Relaxed structures: amorphous Zr72Cu28

A learned potential made each cell by melting and quenching, and DFT then relaxed it at 0 K.

A cell of the glass, with its volume free (28 Cu and 72 Zr atoms), relaxed in r2SCAN:
100
Lattice="12.5959 0 0 0 12.5959 0 0 0 12.5959" pbc="T T T"
Zr 2.576 0.256 0.146
Cu 4.958 1.383 0.081
Zr 6.7 3.501 0.175
Zr 3.372 3.664 0.288
Zr 9.764 2.885 0.45
Zr 12.262 11.866 0.469
Cu 9.796 0.214 0.908
Zr 1.086 5.327 1.112
Zr 10.597 9.537 1.244
Zr 10.558 6.402 1.446
Zr 1.853 9.836 1.359
Cu 8.139 5.295 1.469
Zr 7.998 8.129 1.467
Zr 7.269 0.791 1.582
Zr 5.134 5.602 1.849
Cu 7.025 10.644 1.859
Zr 4.512 11.718 2.018
Zr 5.062 8.673 2.116
Cu 11.552 3.798 2.23
Cu 12.572 7.997 2.535
Zr 1.467 2.822 2.707
Zr 4.7 2.268 2.773
Zr 2.591 7.175 2.752
Zr 11.207 1.146 2.923
Zr 1.577 12.433 3.021
Zr 8.187 3.003 3.207
Zr 9.131 11.329 3.424
Cu 9.954 4.989 3.649
Zr 12.244 10.452 3.619
Zr 7.751 6.212 4
Zr 0.038 5.785 4.097
Zr 10.104 8.234 4.131
Cu 7.394 9.043 4.095
Cu 5.668 10.586 4.244
Cu 5.933 4.281 4.314
Zr 6.608 0.459 4.379
Zr 3.042 9.811 4.423
Zr 2.981 4.67 4.54
Zr 5.018 6.945 4.49
Cu 3.724 0.261 4.581
Cu 9.131 1.165 5.156
Zr 11.225 3.174 5.285
Zr 1.665 2.13 5.432
Zr 11.658 0.163 5.624
Cu 1.504 11.583 5.703
Zr 0.271 8.403 5.936
Zr 4.94 2.621 5.989
Cu 10.505 10.207 6.02
Zr 10.288 5.938 6.22
Zr 8.073 3.65 6.257
Zr 2.871 7.14 6.291
Zr 8.055 11.158 6.346
Zr 5.51 9.024 6.528
Zr 8.121 7.942 6.573
Zr 4.89 11.94 6.705
Cu 7.174 1.222 6.959
Zr 0.556 5.233 7.064
Zr 5.675 5.734 7.147
Zr 2.349 0.357 7.782
Zr 9.89 0.793 7.837
Zr 2.933 3.643 7.765
Zr 2.739 9.938 7.751
Cu 10.4 3.763 7.923
Zr 12.271 11.033 8.018
Zr 0.066 2.282 8.124
Zr 10.7 8.305 8.099
Cu 6.392 3.316 8.381
Cu 4.865 1.465 8.473
Cu 3.118 6.075 8.742
Cu 6.027 10.285 8.73
Zr 8.165 5.759 9.004
Zr 0.978 7.684 9.06
Cu 6.921 7.97 9.119
Zr 8.74 10.181 9.069
Zr 7.222 0.132 9.371
Zr 4.319 8.221 9.619
Zr 11.162 5.657 9.724
Zr 8.634 2.993 9.858
Zr 4.227 11.759 10.067
Zr 4.882 4.679 10.233
Zr 0.671 0.211 10.302
Cu 11.37 2.934 10.353
Zr 3.062 2.073 10.48
Zr 1.413 4.704 10.46
Cu 5.859 2.084 10.608
Zr 11.398 10.008 10.686
Zr 10.306 0.439 10.795
Zr 1.821 10.033 10.757
Zr 9.304 7.916 11.211
Zr 6.338 9.327 11.576
Cu 7.883 1.135 11.744
Cu 9.003 5.201 11.661
Zr 6.453 6.495 11.723
Zr 8.594 10.909 12.047
Cu 11.531 4.759 12.147
Zr 0.167 7.635 12.11
Zr 3.294 7.188 12.217
Cu 6.018 11.918 12.153
Cu 3.999 10.211 12.338
Zr 0.311 2.372 12.543

A cell of the glass, with its volume free (28 Cu and 72 Zr atoms), relaxed in r2SCAN:
100
Lattice="12.5997 0 0 0 12.5997 0 0 0 12.5997" pbc="T T T"
Zr 10.95 5.166 0.012
Cu 4.805 1.695 0.304
Zr 8.052 4.349 0.322
Zr 4.983 4.367 0.462
Cu 7.272 1.412 0.612
Zr 2.23 2.341 0.807
Cu 6.414 6.7 0.757
Cu 9.934 9.835 0.766
Zr 2.694 11.661 0.759
Zr 5.758 11.742 0.837
Cu 8.563 11.967 1.002
Cu 5.266 9.037 1.137
Cu 12.073 2.739 1.286
Zr 11.914 7.558 1.359
Zr 2.314 8.355 1.516
Zr 8.857 7.361 1.562
Cu 4.133 6.58 1.773
Zr 11.168 12.391 1.755
Zr 1.1 5.211 2.087
Cu 6.166 2.76 2.228
Cu 0.977 0.473 2.354
Zr 8.876 2.162 2.681
Zr 4.158 1.144 2.856
Zr 7.531 10.206 2.95
Zr 10.628 5.162 3.021
Cu 6.891 0.384 3.074
Zr 7.142 5.106 3.106
Zr 10.556 9.637 3.31
Zr 4.262 10.478 3.311
Zr 3.915 4.479 3.42
Cu 1.691 2.621 3.471
Zr 5.807 7.617 3.48
Zr 0.937 10.168 3.512
Cu 9.231 12.189 3.557
Zr 11.633 2.311 3.95
Zr 12.452 7.343 4.322
Zr 8.794 7.495 4.549
Zr 2.847 7.729 4.478
Zr 2.113 12.573 4.719
Zr 6.29 2.755 5.059
Zr 11.593 12.105 5.078
Zr 9.016 3.9 5.156
Zr 0.671 4.638 5.195
Zr 5.668 12.37 5.354
Cu 8.853 10.616 5.466
Zr 3.314 2.636 5.718
Zr 6.36 9.356 5.805
Cu 3.546 10.329 5.759
Zr 8.774 0.861 5.901
Cu 0.669 1.863 5.994
Zr 6.552 5.986 6.228
Zr 11.004 9.222 6.34
Zr 3.41 5.499 6.438
Zr 10.713 5.93 6.433
Cu 4.256 8.135 6.718
Zr 1.218 10.408 6.828
Cu 8.546 8.417 7.099
Zr 10.927 2.931 7.272
Zr 0.921 7.231 7.266
Zr 3.102 0.54 7.601
Cu 10.53 11.515 7.623
Zr 7.791 3.53 7.807
Zr 6.362 1.083 8.027
Zr 1.396 3.579 8.029
Zr 4.825 10.881 8.012
Zr 7.829 11.139 7.991
Zr 0 0.498 8.234
Zr 4.528 3.334 8.421
Cu 4.952 6.524 8.432
Cu 11 7.712 8.553
Zr 8.643 6.384 8.694
Zr 3.006 8.603 8.994
Zr 6.515 8.556 9.143
Zr 9.466 1.021 9.188
Cu 9.445 9.519 9.223
Zr 12.013 5.473 9.344
Zr 12.276 9.889 9.365
Zr 2.752 5.658 9.702
Cu 11.829 2.503 9.928
Zr 2.042 11.419 9.921
Cu 1.91 1.781 10.001
Zr 9.535 3.986 10.213
Zr 6.185 5.269 10.263
Zr 4.299 0.684 10.61
Zr 6.792 2.535 10.905
Zr 4.941 10.354 10.936
Zr 7.382 12.148 10.901
Cu 3.677 3.379 11.044
Zr 10.376 8.004 11.216
Zr 10.3 11.437 11.199
Zr 0.799 7.274 11.331
Cu 8.099 6.673 11.428
Zr 0.854 3.9 11.46
Zr 4.522 7.485 11.595
Cu 2.413 9.38 11.559
Zr 0.197 0.586 11.74
Zr 7.546 9.29 12.168
Zr 9.917 1.819 12.307
Cu 2.7 5.507 12.551
Zr 0.069 10.154 12.587

A cell of the glass, with its volume free (28 Cu and 72 Zr atoms), relaxed in r2SCAN:
100
Lattice="12.588 0 0 0 12.588 0 0 0 12.588" pbc="T T T"
Zr 9.774 3.813 0.066
Cu 9.707 8.797 0.384
Cu 2.894 4.622 0.533
Zr 0.361 12.272 0.702
Cu 9.562 0.678 1.004
Zr 7.201 4.252 0.997
Zr 11.874 7.164 0.998
Cu 9.257 6.321 1.233
Zr 4.252 9.09 1.196
Cu 8.379 10.93 1.202
Zr 3.383 12.319 1.482
Zr 4.479 2.756 1.606
Zr 11.602 2.137 1.742
Zr 7.134 8.274 1.696
Zr 4.901 5.992 2.02
Zr 6.988 0.764 2.128
Zr 10.97 10.496 2.202
Zr 1.256 9.546 2.274
Zr 1.324 5.287 2.506
Zr 1.793 2.26 2.64
Cu 8.96 2.656 2.582
Cu 5.491 10.978 2.881
Zr 10.89 4.901 3.002
Cu 2.755 7.539 3.108
Zr 9.831 7.931 3.242
Zr 6.268 3.345 3.671
Zr 0.646 12.393 3.772
Zr 9.834 0.228 3.884
Zr 7.882 10.526 3.906
Zr 7.718 5.813 3.965
Zr 4.369 0.969 4.192
Zr 5.08 8.193 4.196
Zr 3.444 4.285 4.328
Zr 0.191 7.496 4.338
Zr 3.162 10.803 4.355
Zr 11.886 2.377 4.724
Zr 7.062 0.649 5.249
Zr 8.879 3.245 5.186
Zr 10.598 9.773 5.343
Cu 0.608 10.112 5.337
Cu 5.41 5.807 5.447
Cu 2.766 6.521 5.42
Zr 10.209 6.123 5.664
Zr 7.762 8.231 5.759
Zr 0.509 4.849 5.918
Zr 1.992 2.022 5.995
Cu 11.698 12.16 5.957
Zr 5.616 10.422 6.117
Zr 5.727 3.199 6.529
Cu 9.793 1.134 6.552
Zr 2.639 8.809 6.554
Zr 8.594 11.319 6.921
Cu 10.681 3.661 7.005
Zr 4.629 0.47 7.324
Zr 12.225 7.928 7.255
Zr 1.711 11.759 7.28
Zr 7.859 5.349 7.435
Zr 3.307 4.504 7.457
Zr 5.235 7.413 7.654
Zr 12.006 1.327 7.888
Cu 1.718 6.514 7.898
Zr 7.755 1.897 8.165
Zr 9.213 8.208 8.237
Cu 4.123 10.44 8.246
Cu 10.73 5.792 8.301
Cu 6.847 9.41 8.448
Zr 11.536 10.58 8.419
Zr 2.274 1.806 8.955
Zr 0.256 4.04 8.995
Cu 5.215 5.217 9.238
Cu 9.814 0.407 9.285
Cu 8.969 10.648 9.426
Cu 3.361 7.129 9.543
Zr 1.823 9.275 9.504
Zr 6.585 11.901 9.535
Zr 9.994 3.411 9.563
Zr 5.133 2.341 9.68
Cu 7.019 7.069 9.664
Zr 0.096 6.921 10.174
Zr 0.463 12.138 10.263
Zr 7.443 4.379 10.372
Zr 2.7 4.78 10.502
Cu 10.518 9.027 10.518
Zr 4.777 9.421 10.53
Zr 3.577 12.177 10.489
Zr 9.797 6.492 10.864
Zr 11.72 1.837 11.208
Zr 7.713 9.184 11.209
Zr 7.953 1.564 11.43
Zr 5.11 6.626 11.647
Zr 10.091 11.61 11.639
Cu 5.017 3.909 11.834
Zr 2.251 1.993 12.034
Zr 0.005 9.602 12.032
Cu 5.238 1.297 12.167
Cu 7.598 6.606 12.201
Cu 2.519 10.394 12.199
Zr 0.075 4.579 12.254
Zr 2.157 7.348 12.411
Zr 6.052 11.488 12.511

A cell of the glass, with its volume free (28 Cu and 72 Zr atoms), relaxed in r2SCAN:
100
Lattice="12.602 0 0 0 12.602 0 0 0 12.602" pbc="T T T"
Zr 11.965 0.997 0.238
Zr 7.371 0.904 0.272
Zr 7.973 6.081 0.394
Zr 0.049 10.685 0.491
Zr 9.626 11.586 0.462
Zr 4.721 11.634 0.715
Zr 10.986 6.44 0.751
Cu 0.45 8.068 0.876
Cu 10.5 9.12 0.924
Zr 7.085 9.61 0.869
Zr 1.98 5.924 1.244
Zr 12.449 3.508 1.609
Cu 7.68 3.344 1.667
Zr 2.475 1.365 1.947
Cu 5.334 1.444 1.949
Zr 4.738 4.074 1.899
Cu 4.517 9.078 1.972
Cu 6.398 7.305 2.058
Cu 9.707 4.725 2.326
Zr 9.789 1.664 2.516
Zr 2.38 10.836 2.451
Cu 7.052 12.046 2.498
Cu 2.086 8.258 2.659
Zr 9.196 7.778 2.889
Zr 12.241 12.247 3.134
Zr 12.053 9.189 3.206
Zr 9.27 10.919 3.306
Zr 12.268 6.036 3.406
Zr 4.25 6.671 3.361
Zr 7.319 5.256 3.584
Zr 2.205 4.148 3.728
Zr 7.008 1.969 3.919
Zr 4.815 11.994 3.901
Zr 6.501 9.115 4.005
Cu 4.086 2.019 4.163
Cu 2.105 0.38 4.444
Zr 0.031 2.157 4.475
Cu 3.772 9.382 4.641
Zr 10.356 3.947 4.829
Zr 1.927 7.271 5.117
Cu 9.159 6.357 5.201
Zr 5.107 4.312 5.284
Zr 1.236 10.349 5.29
Zr 9.792 0.972 5.422
Zr 7.328 11.793 5.542
Zr 11.602 7.875 5.802
Cu 4.567 7.361 5.949
Zr 8.639 9.071 5.894
Zr 10.987 10.967 5.918
Zr 0.483 4.84 6.224
Cu 0.367 0.218 6.325
Zr 2.637 2.378 6.498
Zr 7.911 3.535 6.484
Zr 5.723 1.401 6.736
Cu 3.124 5.329 6.69
Zr 3.3 12.029 6.661
Zr 6.928 6.52 6.804
Zr 5.622 9.599 7.023
Cu 2.913 9.088 7.153
Zr 11.425 2.618 7.506
Zr 10.266 5.702 7.533
Cu 8.696 1.217 7.824
Cu 11.088 0.023 8.073
Zr 0.91 7.131 8.057
Zr 0.399 10.174 8.105
Zr 8.626 11.123 8.152
Zr 5.332 3.99 8.315
Zr 10.317 8.609 8.529
Cu 5.896 11.909 8.473
Zr 4.267 6.908 8.653
Cu 7.545 8.499 8.742
Zr 1.988 3.948 8.932
Zr 1.078 0.611 8.964
Cu 12.218 5.193 9.252
Zr 3.48 10.95 9.302
Zr 3.852 1.55 9.355
Zr 8.957 3.656 9.41
Cu 2.42 8.604 9.683
Zr 6.799 1.608 9.796
Zr 6.957 6.119 10.021
Zr 9.654 0.929 10.446
Zr 11.063 11.1 10.385
Zr 12.027 2.836 10.492
Zr 5.557 9.022 10.626
Cu 1.11 10.557 10.602
Cu 4.272 4.435 10.698
Zr 10.055 5.921 10.671
Zr 12.267 8.173 10.836
Zr 2.176 6.148 10.929
Zr 7.659 11.21 10.858
Cu 5.177 12.239 10.875
Zr 9.042 8.577 11.356
Cu 12.564 5.041 11.814
Zr 2.232 12.594 11.794
Zr 6.482 3.706 11.947
Zr 2.283 3.179 12.05
Cu 4.592 1.718 12.173
Zr 2.787 9.061 12.333
Zr 9.761 3.334 12.46
Zr 4.884 6.646 12.556

A cell of the glass, with its volume free (28 Cu and 72 Zr atoms), relaxed in r2SCAN:
100
Lattice="12.5807 0 0 0 12.5807 0 0 0 12.5807" pbc="T T T"
Cu 4.186 4.07 0.021
Cu 3.924 6.539 0.183
Cu 1.065 6.674 0.157
Cu 0.429 9.213 0.275
Zr 0.004 4.175 0.384
Zr 11.076 7.536 0.578
Cu 6.306 7.415 0.675
Zr 8.594 9.389 1.001
Zr 11.101 11.056 1.031
Zr 12.196 1.217 1.074
Zr 8.786 5.888 1.438
Zr 4.706 9.522 1.386
Zr 1.833 11.234 1.606
Zr 6.805 11.771 1.886
Zr 2.364 4.661 2.05
Cu 4.113 12.57 2.101
Zr 4.655 2.549 2.178
Zr 2.254 7.784 2.171
Zr 7.619 2.989 2.36
Zr 5.316 5.669 2.535
Zr 9.568 0.688 2.62
Cu 12.474 6.235 2.634
Zr 10.948 3.872 2.675
Cu 12.316 9.085 2.786
Zr 1.717 1.874 3.039
Zr 7.001 8.539 3.321
Zr 10.07 7.528 3.597
Zr 12.181 11.733 3.633
Cu 4.361 8.231 3.898
Zr 9.029 10.616 3.907
Cu 2.289 9.66 3.988
Cu 8.217 5.528 4.142
Zr 4.823 10.886 4.136
Cu 2.424 12.085 4.181
Cu 11.811 1.875 4.275
Cu 2.984 6.317 4.454
Zr 6.954 0.66 4.625
Cu 4.214 1.106 4.601
Zr 3.533 3.781 4.744
Zr 9.246 2.896 4.824
Zr 0.531 7.559 4.919
Cu 10.85 5.346 5.005
Zr 0.646 4.255 5.138
Cu 11.145 9.53 5.176
Zr 6.373 3.643 5.292
Zr 6.011 6.64 5.366
Zr 1.452 1.24 5.977
Zr 10.579 12.562 5.958
Zr 0.925 10.672 6.085
Zr 8.626 8.252 6.223
Zr 6.167 9.588 6.376
Cu 11.045 7.237 6.54
Zr 3.327 8.506 6.461
Cu 8.566 10.976 6.624
Cu 1.907 6.026 6.713
Zr 3.741 11.62 6.844
Zr 8.853 5.213 6.868
Cu 6.531 12.147 7.072
Zr 8.286 1.91 7.246
Zr 11.41 2.681 7.194
Zr 4.948 1.937 7.284
Zr 4.201 5.112 7.416
Cu 0.603 8.016 7.59
Zr 11.085 9.866 7.885
Zr 1.904 3.212 8.079
Cu 6.564 4.192 8.057
Zr 12.444 5.449 8.311
Zr 6.401 7.176 8.286
Zr 12.451 0.064 8.527
Cu 9.946 4.037 8.935
Zr 1.72 10.057 8.944
Zr 9.282 12.238 8.905
Zr 9.923 7.294 9.011
Zr 2.849 7.193 9.216
Zr 7.949 9.653 9.165
Zr 4.636 9.944 9.211
Zr 2.794 0.434 9.359
Zr 6.066 0.04 9.598
Cu 8.001 5.322 9.704
Cu 10.129 1.876 9.796
Zr 7.579 2.678 10.054
Zr 4.472 2.674 10.302
Zr 5.253 5.501 10.331
Zr 12.551 2.624 10.443
Zr 0.106 7.702 10.434
Zr 2.06 4.913 10.901
Zr 10.415 9.824 10.938
Cu 5.272 8.034 11.032
Zr 10.515 5.267 11.125
Cu 11.163 0.23 11.183
Zr 8.105 7.355 11.384
Zr 0.818 11.502 11.355
Zr 6.551 10.359 11.674
Zr 2.815 8.885 11.776
Zr 4.009 11.852 11.946
Zr 8.731 12.433 11.952
Zr 6.245 1.407 12.451
Zr 2.363 1.834 12.488
Zr 9.697 2.758 12.545
Zr 6.892 4.477 12.476

A cell of the glass, with its volume free (28 Cu and 72 Zr atoms), relaxed in r2SCAN:
100
Lattice="12.606 0 0 0 12.606 0 0 0 12.606" pbc="T T T"
Zr 0.871 10.782 0.204
Zr 4.257 4.134 0.263
Zr 7.306 6.456 0.314
Cu 11.834 2.544 0.749
Zr 11.016 0.003 1.018
Cu 4.693 6.91 1.067
Zr 3.538 9.368 1.349
Zr 8.744 10.169 1.313
Cu 11.381 9.604 1.35
Zr 7.047 3.442 1.516
Zr 9.898 3.988 1.538
Zr 3.209 12.574 1.628
Zr 10.45 6.978 1.656
Cu 0.793 8.015 1.76
Zr 6.055 11.329 1.847
Zr 1.755 2.631 1.879
Zr 8.666 0.808 2.216
Zr 0.009 4.99 2.321
Cu 0.526 0.056 2.484
Zr 3.071 5.466 2.676
Zr 6.329 8.331 2.716
Cu 5.782 5.433 2.782
Cu 8.192 5.705 2.839
Zr 4.4 2.505 3.11
Cu 8.966 8.239 3.442
Zr 1.251 10.284 3.457
Cu 3.49 8.097 3.63
Cu 11.493 8.47 3.621
Zr 10.419 11.033 3.661
Zr 11.586 2.107 3.78
Cu 8.909 2.991 3.829
Zr 4.29 10.939 4.107
Zr 6.592 0.716 4.245
Zr 0.936 6.973 4.343
Zr 10.42 5.652 4.473
Zr 2.13 0.962 4.583
Zr 1.653 3.788 4.645
Zr 7.471 10.457 4.653
Cu 12.344 12.162 4.897
Zr 6.555 3.585 4.967
Zr 4.606 5.962 5.169
Zr 7.529 6.587 5.329
Cu 5.481 8.61 5.376
Cu 12.537 9.596 5.589
Zr 9.38 0.446 5.808
Cu 4.503 0.724 5.79
Zr 9.8 8.677 5.914
Zr 2.761 8.756 6.154
Zr 12.002 4.205 6.408
Zr 9.175 3.315 6.512
Zr 1.914 11.531 6.609
Zr 3.986 3.205 6.679
Zr 12.325 1.277 6.859
Zr 12.282 7.21 6.933
Zr 2.29 5.748 6.998
Zr 5.191 10.919 6.954
Cu 7.294 8.374 7.251
Zr 11.277 11.149 7.359
Zr 6.809 1.397 7.483
Zr 6.456 4.814 7.724
Zr 9.583 6.001 7.749
Zr 8.174 10.824 7.81
Zr 4.757 7.405 7.945
Cu 0.753 9.486 7.957
Zr 3.61 0.506 8.46
Zr 1.505 2.791 8.559
Zr 9.515 0.513 9.073
Zr 10.71 8.633 9.052
Zr 3.291 10.026 9.123
Zr 11.079 3.073 9.174
Cu 8.44 3.485 9.166
Cu 6.011 9.483 9.319
Cu 5.113 2.525 9.401
Zr 12.367 5.629 9.539
Zr 1.974 7.337 9.484
Zr 3.493 4.697 9.728
Zr 0.699 12.564 9.661
Zr 7.42 7.276 9.822
Zr 6.168 12.076 9.895
Cu 0.565 9.929 10.207
Cu 7.266 1.741 10.255
Cu 8.323 10.242 10.377
Zr 6.484 4.266 10.969
Zr 9.483 5.277 10.994
Zr 4.599 7.342 11.032
Zr 10.767 10.985 11.08
Cu 11.611 1.217 11.227
Zr 3.12 1.709 11.179
Zr 0.873 3.49 11.448
Cu 2.377 8.923 11.604
Zr 3.867 11.402 11.684
Zr 12.335 7.898 11.782
Zr 9.485 8.21 11.781
Zr 9.165 2.074 11.935
Zr 6.353 9.462 12.114
Cu 8.152 12.13 12.076
Cu 11.751 5.266 12.36
Cu 1.005 0.784 12.598
Zr 5.803 1.284 12.572
Zr 2.015 6.262 12.567
